Relaxed surfaces of Sc2Ni6O9 (P-31m)

Miller indices refer to the conventional cell with roughly a = 5.2 Å, c = 7.3 Å. A slab's termination, or an adsorbate's site, needn't be the most stable one. Unless it was free, the lattice is the bulk crystal's, which may come from another functional.

A (2-1-12) slab (30 Ni, 45 O and 10 Sc atoms), relaxed in r2SCAN:
85
Lattice="8.8632 0 0 0 9.0257 0 0 0 23.5675" pbc="T T F"
O 2.876 0 7.272
Sc 4.293 1.584 7.549
Sc 4.293 7.442 7.549
O 5.754 0 7.55
O 8.711 0 7.637
O 2.677 2.873 7.587
O 5.891 2.9 7.572
O 8.694 3.026 7.645
Ni 1.294 4.513 7.574
Ni 7.159 4.513 7.613
O 8.694 6 7.645
O 5.891 6.126 7.572
O 2.677 6.153 7.587
Ni 1.309 1.432 7.658
Ni 7.29 1.508 7.655
Ni 7.29 7.517 7.655
Ni 1.309 7.594 7.658
O 4.296 1.574 9.6
Ni 5.712 3.038 9.643
O 1.278 4.513 9.576
Ni 5.712 5.988 9.643
O 4.296 7.451 9.6
Ni 5.672 0 9.664
Ni 8.652 0 9.674
O 7.147 1.485 9.711
O 1.179 1.583 9.696
Sc 2.741 3.009 9.659
Ni 8.626 3.046 9.697
O 7.16 4.513 9.692
Sc 2.741 6.017 9.659
Ni 8.626 5.979 9.697
O 1.179 7.443 9.696
O 7.147 7.541 9.711
O 4.203 4.513 9.786
O 8.595 0 11.695
O 5.636 0 11.784
Sc 1.204 1.509 11.784
Ni 4.184 1.468 11.76
Ni 7.087 1.468 11.808
O 2.773 2.911 11.769
O 8.498 2.911 11.799
O 5.636 2.997 11.784
Ni 4.154 4.513 11.811
Ni 7.117 4.513 11.756
O 5.636 6.029 11.784
O 2.773 6.115 11.769
O 8.498 6.115 11.799
Sc 1.204 7.517 11.784
Ni 4.184 7.558 11.76
Ni 7.087 7.558 11.808
O 2.677 0 11.873
O 7.068 4.513 13.781
Ni 2.619 0 13.893
Ni 5.599 0 13.904
O 4.124 1.485 13.857
O 1.229 1.583 13.872
Ni 2.645 3.046 13.871
Ni 5.56 3.038 13.924
Sc 8.53 3.009 13.908
O 4.111 4.513 13.875
Ni 2.645 5.979 13.871
Ni 5.56 5.988 13.924
Sc 8.53 6.016 13.908
O 1.229 7.443 13.872
O 4.124 7.541 13.857
O 6.975 1.575 13.968
O 1.13 4.513 13.991
O 6.975 7.451 13.968
O 2.56 0 15.931
Ni 1.099 1.432 15.91
Ni 3.981 1.508 15.913
O 2.577 3.026 15.922
O 2.577 6 15.922
Ni 3.981 7.517 15.913
Ni 1.099 7.594 15.91
O 5.517 0 16.017
Sc 6.978 1.584 16.019
O 5.38 2.9 15.995
O 8.595 2.873 15.98
Ni 1.114 4.513 15.994
Ni 4.112 4.513 15.955
O 5.38 6.126 15.995
O 8.595 6.153 15.98
Sc 6.978 7.442 16.019
O 8.395 0 16.296
